Relaxed surfaces of BaCaSi (P-62m)

Miller indices refer to the conventional cell with roughly a = 8.2 Å, c = 4.9 Å. A slab's termination, or an adsorbate's site, needn't be the most stable one. Unless it was free, the lattice is the bulk crystal's, which may come from another functional.

A (11-21) slab (12 Ba, 12 Ca and 12 Si atoms), relaxed in r2SCAN with the first 18 atoms held:
36
Lattice="9.6801 0 0 -0.8439 9.6433 0 0 0 26.9991" pbc="T T F"
Si 3.996 4.361 11.1
Ca 1.752 1.912 11.163
Ba 8.123 8.865 11.631
Ca 7.152 5.059 11.868
Ca 4.416 7.566 11.868
Ba 5.459 1.552 12.434
Ba 1.07 5.574 12.434
Si 8.836 2.6 12.7
Si 1.82 9.029 12.7
Si 6.66 7.269 14.299
Ca 4.416 4.82 14.363
Ba 1.951 2.129 14.83
Ca 7.924 0.83 15.068
Ca 0.136 7.967 15.068
Ba 8.123 4.459 15.634
Ba 3.734 8.481 15.634
Si 5.328 2.293 15.899
Si 1.82 5.508 15.899
Ca 8.048 8.783 7.952
Si 1.223 1.334 8.375
Ba 5.543 6.049 8.447
Ca 4.196 1.829 8.512
Ca 1.457 4.339 8.512
Ba 8.01 2.591 9.328
Ba 1.883 8.205 9.328
Si 8.761 6.098 9.385
Si 5.311 9.259 9.385
Si 0.476 0.519 17.344
Ca 7.144 7.797 17.733
Ca 3.535 1.122 18.149
Ca 0.81 3.619 18.149
Ba 4.734 5.166 18.359
Si 8.088 5.128 18.802
Si 4.403 8.504 18.802
Ba 7.244 1.71 18.929
Ba 1.072 7.365 18.929

A (10-10) slab (6 Ba, 6 Ca and 6 Si atoms), relaxed in r2SCAN:
18
Lattice="5.0783 0 0 0 8.2411 0 0 0 28.89" pbc="T T F"
Ba 2.539 1.653 7.61
Si 0 0.057 8.705
Ca 0 5.389 8.977
Si 2.539 4.139 10.698
Ca 0 2.129 10.806
Ba 2.539 7.604 10.94
Ca 0 5.297 12.693
Si 0 0.094 13.313
Ba 2.539 2.484 13.795
Ba 2.539 6.605 15.095
Si 0 4.215 15.577
Ca 0 1.177 16.197
Ba 2.539 3.484 17.95
Ca 0 6.249 18.084
Si 2.539 0.019 18.192
Ca 0 1.268 19.913
Si 0 4.178 20.185
Ba 2.539 5.774 21.28

A (10-11) slab (18 Ba, 18 Ca and 18 Si atoms), relaxed in r2SCAN with the first 20 atoms held:
54
Lattice="9.6801 0 0 2.6641 14.9144 0 0 0 28.2132" pbc="T T F"
Ca 9.748 6.772 12.038
Ca 6.24 14.229 12.038
Ba 6.922 1.357 12.381
Ba 3.414 8.814 12.381
Ca 0.84 1.579 13.113
Ca 7.012 9.036 13.113
Si 8.836 4.157 13.417
Si 5.328 11.614 13.417
Si 3.996 1.88 14.107
Ba 2.533 4.99 14.107
Si 10.168 9.337 14.107
Ba 8.705 12.447 14.107
Si 5.328 7.06 14.796
Si 11.5 14.517 14.796
Ca 6.24 4.119 15.1
Ca 2.732 11.576 15.1
Ba 8.705 6.75 15.832
Ba 5.197 14.207 15.832
Ca 6.24 0.568 16.175
Ca 2.732 8.025 16.175
Ca 10.422 11.789 8.15
Ba 4.315 0.328 8.316
Ba 10.355 7.565 8.376
Ca 8.141 0.453 9.044
Ca 4.539 7.554 9.042
Si 2.619 9.993 9.324
Si 6.238 2.627 9.475
Ba 5.978 11.143 9.838
Ba 9.477 3.744 9.983
Si 1.397 0.694 10.209
Si 7.48 8.14 10.207
Si 8.877 13.138 10.282
Si 2.551 5.896 10.586
Ca 3.498 3.01 10.683
Ca 9.645 10.205 11.028
Ba 6.11 5.419 11.636
Ba 2.637 12.915 11.597
Ba 9.59 2.515 16.59
Ba 6.05 9.961 16.602
Ca 9.815 10.289 17.164
Ca 3.459 2.988 17.524
Si 1.846 5.557 17.656
Si 8.037 12.754 17.901
Si 6.614 3.151 18.018
Si 3.075 10.627 17.99
Ba 5.305 6.256 18.287
Ba 11.385 13.779 18.317
Si 2.002 0.635 18.737
Si 8.294 8.119 18.885
Ca 8.951 5.08 19.186
Ca 5.13 12.698 19.151
Ba 1.73 8.069 19.832
Ba 4.992 0.652 19.899
Ca 8.132 10.721 20.048

A (0001) slab (9 Ba, 9 Ca and 9 Si atoms), relaxed in r2SCAN with the first 9 atoms held:
27
Lattice="8.2411 0 0 -4.1206 7.137 0 0 0 28.4957" pbc="T T F"
Ca 2.142 0 12.978
Ca -1.071 1.855 12.978
Si 4.121 2.379 12.978
Si 0 4.758 12.978
Ca 3.049 5.282 12.978
Si 0 0 15.517
Ba 4.804 0 15.517
Ba 1.718 2.976 15.517
Ba -2.402 4.161 15.517
Ca 2.776 0 7.244
Ca -1.388 2.404 7.244
Ca 2.733 4.733 7.244
Si 4.121 2.379 8.065
Si 0 4.758 8.065
Ba 4.952 0 10.327
Ba 1.645 2.848 10.327
Ba -2.476 4.289 10.327
Si 0 0 10.747
Ca 2.122 0 18.049
Ca -1.061 1.837 18.049
Ca 3.06 5.3 18.049
Si 4.121 2.379 18.363
Si 0 4.758 18.363
Si 0 0 20.212
Ba 4.98 0 20.591
Ba 1.63 2.824 20.591
Ba -2.49 4.313 20.591

A (11-20) slab (9 Ba, 9 Ca and 9 Si atoms), relaxed in r2SCAN with the first 12 atoms held:
27
Lattice="5.0783 0 0 0 14.2741 0 0 0 27.738" pbc="T T F"
Ba 2.539 4.161 11.597
Ba 2.539 10.114 11.597
Ca 0 7.137 12.021
Ca 0 1.855 12.928
Ca 0 12.419 12.928
Si 2.539 0 13.999
Si 0 4.758 13.999
Si 0 9.516 13.999
Ba 2.539 7.137 14.683
Ba 2.539 2.976 15.717
Ba 2.539 11.298 15.717
Ca 0 0 16.141
Ca 0 0 8.106
Ca 0 5.161 8.911
Ca 0 9.113 8.911
Si 2.539 7.137 9.867
Si 0 2.331 9.953
Si 0 11.943 9.953
Ba 2.539 0 10.599
Ca 0 5.406 17.088
Ca 0 8.868 17.088
Si 2.539 7.137 17.926
Si 0 2.456 18.217
Si 0 11.819 18.217
Ba 2.539 0 19.073
Ba 2.539 4.203 19.677
Ba 2.539 10.071 19.677

A (10-12) slab (15 Ba, 15 Ca and 15 Si atoms), relaxed in r2SCAN with the first 18 atoms held:
45
Lattice="8.2411 0 0 0 15.1505 0 0 0 28.759" pbc="T T F"
Si 0 7.887 12.087
Ba 1.718 14.899 12.288
Ba 5.839 13.784 12.685
Si 4.121 5.646 12.885
Ca 7.17 5.152 13.06
Ca 2.142 3.404 13.682
Ba 0.684 10.98 13.682
Si 4.121 10.98 13.682
Ca 7.17 1.656 14.304
Si 4.121 1.163 14.48
Ba 5.839 8.175 14.68
Ba 1.718 7.06 15.077
Si 0 14.072 15.277
Ca 3.049 13.579 15.453
Si 0 4.255 16.074
Ba 4.804 4.255 16.074
Ca 6.263 11.831 16.074
Ca 3.049 10.083 16.696
Ba 5.764 12.123 8.018
Ba 0.807 9.48 9.01
Si 4.124 9.409 9.301
Ca 7.476 0.119 9.603
Si 4.592 14.517 9.785
Ba 5.765 6.684 10.038
Ca 2.982 12.08 10.383
Si 8.211 12.346 10.401
Ba 1.687 5.387 10.499
Ba 4.785 2.371 11.281
Ca 6.152 10.262 11.347
Si 8.22 2.608 11.523
Ca 3.061 8.563 11.983
Si 8.198 9.609 16.879
Ba 5.861 0.279 17.19
Ba 1.65 1.498 17.221
Si 4.357 7.35 17.555
Ca 7.356 6.782 17.733
Si 4.219 12.638 18.198
Ba 0.821 12.768 18.628
Ca 2.932 5.29 19.121
Ba 5.698 9.814 19.285
Si 4.007 2.549 19.365
Ca 6.824 3.18 19.582
Si 7.885 0.493 19.9
Ca 5.054 14.875 20.321
Ca 1.832 1.831 21.105

A (21-31) slab (15 Ba, 15 Ca and 15 Si atoms), relaxed in r2SCAN with the first 17 atoms held:
45
Lattice="9.6801 0 0 1.8202 12.9522 0 0 0 27.3637" pbc="T T F"
Ba 1.951 4.171 12.114
Ba 8.123 6.627 12.317
Si 1.82 7.709 12.315
Ca 7.924 2.97 12.665
Si 9.324 12.627 12.712
Si 5.328 4.594 13.109
Ca 0.98 0.541 13.284
Ca 7.08 10.27 13.379
Ba 4.578 1.18 13.706
Ba 4.615 7.779 14.496
Ba 10.787 10.235 14.699
Si 4.484 11.316 14.697
Ca 10.588 6.578 15.047
Si 0.488 3.283 15.094
Si 7.992 8.202 15.491
Ca 3.644 4.149 15.666
Ca 7.924 0.926 15.761
Ca 4.373 8.726 8.127
Si 4.015 5.579 8.456
Ca 1.95 3.363 8.602
Ca 6.928 6.11 8.672
Si 1.93 10.228 8.719
Ba 1.112 7.042 8.926
Ba 9.315 0.482 9.515
Si 8.899 4.096 9.866
Ba 5.481 3.054 9.987
Ca 6.662 12.014 10.104
Si 6.584 8.971 10.478
Si 2.716 1.094 10.711
Ca 9.639 9.937 10.865
Ca 4.387 6.71 11.117
Ba 3.612 10.482 11.436
Ba 7.256 4.714 15.971
Ba 7.315 11.384 17.016
Ba 2.019 0.731 17.074
Si 5.251 1.984 17.141
Si 3.074 6.777 17.385
Ca 3.39 10.016 17.46
Si 10.665 11.813 17.767
Ca 0.767 4.603 18.003
Ca 6.211 7.515 17.987
Ba 9.823 8.311 18.611
Si 7.865 5.326 19.177
Ba 7.659 1.612 19.382
Ba 4.772 4.419 19.421
